Relaxed structures from a DFT study of gaseous TaFCl2; name: dichlorofluorotantalum

They can include metastable forms and fragments. An ion may have rearranged or come apart. Learned potentials proposed many of the starting structures.

The neutral form of TaFCl2 (2 Cl, 1 F and 1 Ta atoms, singlet), relaxed in ωB97X-D3(BJ):
4
pbc="F F F"
Ta 0.024 -0.097 0.005
F 0.461 -1.887 0.041
Cl -2.035 0.536 -0.673
Cl 1.55 1.448 0.628

The cation of TaFCl2 (2 Cl, 1 F and 1 Ta atoms, charge +1, doublet), relaxed in ωB97X-D3(BJ):
4
pbc="F F F"
Ta 0.026 -0.104 0.001
F 0.444 -1.87 0.024
Cl -1.966 0.566 -0.651
Cl 1.497 1.409 0.626

The anion of TaFCl2 (2 Cl, 1 F and 1 Ta atoms, charge -1, doublet), relaxed in ωB97X-D3(BJ):
4
pbc="F F F"
Ta 0.049 -0.219 -0.031
F 0.667 -1.99 -0.197
Cl -2.089 0.64 -0.517
Cl 1.373 1.569 0.745
